Relaxed surfaces of Ta2GaC (P63/mmc)

Miller indices refer to the conventional cell with roughly a = 3.1 Å, c = 13.6 Å. A slab's termination, or an adsorbate's site, needn't be the most stable one. Unless it was free, the lattice is the bulk crystal's, which may come from another functional.

A (0001) slab (2 C, 2 Ga and 4 Ta atoms), relaxed in RPBE with the first 4 atoms held:
8
Lattice="3.1377 0 0 -1.5689 2.7173 0 0 0 26.4382" pbc="T T F"
Ta 1.569 0.906 6.234
C 0 0 7.409
Ta 0 1.812 8.656
Ga 1.569 0.906 10.869
Ta 0 1.812 13.053
C 0 0 14.288
Ta 1.569 0.906 15.516
Ga 0 1.812 17.793

A (0001) slab with O added as an adsorbate (8 C, 8 Ga, 1 O and 16 Ta atoms), relaxed in RPBE with the first 16 atoms held:
33
Lattice="6.2754 0 0 -3.1377 5.4347 0 0 0 26.4382" pbc="T T F"
Ga 0 1.812 6.129
Ga 3.138 1.812 6.129
Ga -1.569 4.529 6.129
Ga 1.569 4.529 6.129
Ta 1.569 0.906 8.407
Ta 4.707 0.906 8.407
Ta 0 3.623 8.407
Ta 3.138 3.623 8.407
C 0 0 9.634
C 3.138 0 9.634
C -1.569 2.717 9.634
C 1.569 2.717 9.634
Ta 0 1.812 10.869
Ta 3.138 1.812 10.869
Ta -1.569 4.529 10.869
Ta 1.569 4.529 10.869
Ga 1.569 0.903 13.062
Ga 4.707 0.906 13.06
Ga -0.003 3.625 13.062
Ga 3.14 3.625 13.062
Ta 0.004 1.814 15.278
Ta 3.133 1.814 15.278
Ta -1.569 4.529 15.287
Ta 1.569 4.524 15.278
C -1.569 2.721 16.519
C 1.569 2.717 16.477
C -3.134 5.433 16.519
C -0.004 5.433 16.519
Ta 1.569 0.895 17.727
Ta 4.707 0.906 17.653
Ta -0.009 3.628 17.727
Ta 3.147 3.628 17.727
O -1.569 4.529 18.867

A (10-10) slab with O added as an adsorbate (16 C, 16 Ga, 1 O and 32 Ta atoms), relaxed in RPBE with the first 32 atoms held:
65
Lattice="6.2754 0 0 0 13.7376 0 0 0 26.6751" pbc="T T F"
Ga 1.569 3.434 6.324
Ga 4.707 3.434 6.324
Ta 0 1.291 7.324
Ta 3.138 1.291 7.324
Ta 0 5.578 7.324
Ta 3.138 5.578 7.324
C 1.569 6.947 7.89
C 4.707 6.947 7.89
C 1.569 13.66 7.89
C 4.707 13.66 7.89
Ta 0 8.043 8.918
Ta 3.138 8.043 8.918
Ta 0 12.563 8.918
Ta 3.138 12.563 8.918
Ga 0 3.434 9.027
Ga 3.138 3.434 9.027
Ga 1.569 10.303 9.62
Ga 4.707 10.303 9.62
Ta 1.569 1.212 9.851
Ta 4.707 1.212 9.851
Ta 1.569 5.657 9.851
Ta 4.707 5.657 9.851
C 0 6.902 10.743
C 3.138 6.902 10.743
C 0 13.704 10.743
C 3.138 13.704 10.743
Ga 1.569 3.434 11.637
Ga 4.707 3.434 11.637
Ta 1.569 8.117 11.658
Ta 4.707 8.117 11.658
Ta 1.569 12.49 11.658
Ta 4.707 12.49 11.658
Ta 0 1.248 12.506
Ta 3.137 1.246 12.51
Ta 0 5.625 12.506
Ta 3.137 5.621 12.512
Ga 0 10.303 12.525
Ga 3.138 10.304 12.54
C 1.569 0.029 13.426
C 4.705 0.029 13.426
C 1.568 6.85 13.429
C 4.707 6.85 13.429
Ta 3.137 8.094 14.327
Ta 3.137 12.518 14.335
Ta 6.275 12.525 14.325
Ta 0 8.091 14.356
Ga 3.137 3.434 14.53
Ga 6.274 3.44 14.517
Ta 1.564 1.188 15.233
Ta 4.709 1.188 15.233
Ta 1.583 5.684 15.229
Ta 4.691 5.684 15.229
Ga 1.553 10.294 15.192
Ga 4.722 10.294 15.194
C 0 6.733 16.218
C 3.136 0.122 16.284
C 6.274 0.099 16.277
C 3.137 6.782 16.276
Ta 1.589 12.49 16.844
Ta 4.683 12.493 16.844
Ta 1.531 8.113 16.893
Ta 4.743 8.112 16.894
Ga 3.138 10.341 17.804
Ga 6.268 10.581 18.041
O 0.001 8.64 18.275

A (10-10) slab with O added as an adsorbate (16 C, 16 Ga, 1 O and 32 Ta atoms), relaxed in RPBE with the first 32 atoms held:
65
Lattice="6.2754 0 0 0 13.7376 0 0 0 26.6751" pbc="T T F"
Ga 1.569 3.434 6.324
Ga 4.707 3.434 6.324
Ta 0 1.291 7.324
Ta 3.138 1.291 7.324
Ta 0 5.578 7.324
Ta 3.138 5.578 7.324
C 1.569 6.947 7.89
C 4.707 6.947 7.89
C 1.569 13.66 7.89
C 4.707 13.66 7.89
Ta 0 8.043 8.918
Ta 3.138 8.043 8.918
Ta 0 12.563 8.918
Ta 3.138 12.563 8.918
Ga 0 3.434 9.027
Ga 3.138 3.434 9.027
Ga 1.569 10.303 9.62
Ga 4.707 10.303 9.62
Ta 1.569 1.212 9.851
Ta 4.707 1.212 9.851
Ta 1.569 5.657 9.851
Ta 4.707 5.657 9.851
C 0 6.902 10.743
C 3.138 6.902 10.743
C 0 13.704 10.743
C 3.138 13.704 10.743
Ga 1.569 3.434 11.637
Ga 4.707 3.434 11.637
Ta 1.569 8.117 11.658
Ta 4.707 8.117 11.658
Ta 1.569 12.49 11.658
Ta 4.707 12.49 11.658
Ta 0.009 1.248 12.518
Ta 3.129 1.248 12.518
Ta 0.009 5.621 12.518
Ta 3.129 5.621 12.518
Ga 0.004 10.303 12.549
Ga 3.134 10.303 12.549
C 4.707 0.015 13.415
C 4.707 6.853 13.416
C 1.569 0.045 13.452
C 1.569 6.824 13.452
Ga 3.331 3.434 14.346
Ga 6.082 3.434 14.346
Ta 0.015 8.066 14.342
Ta 3.122 8.066 14.342
Ta 0.015 12.541 14.342
Ta 3.122 12.541 14.342
Ga 4.707 10.303 15.148
Ta 4.707 1.161 15.215
Ta 4.707 5.708 15.215
Ga 1.569 10.303 15.158
Ta 1.569 1.31 15.283
Ta 1.569 5.559 15.283
O 1.569 3.436 15.699
C 0.015 0.14 16.286
C 3.123 0.14 16.286
C 0.015 6.729 16.286
C 3.123 6.729 16.286
Ta 1.569 8.1 16.845
Ta 4.707 8.109 16.841
Ta 1.569 12.507 16.845
Ta 4.707 12.498 16.84
Ga 0.01 10.303 17.787
Ga 3.128 10.303 17.787
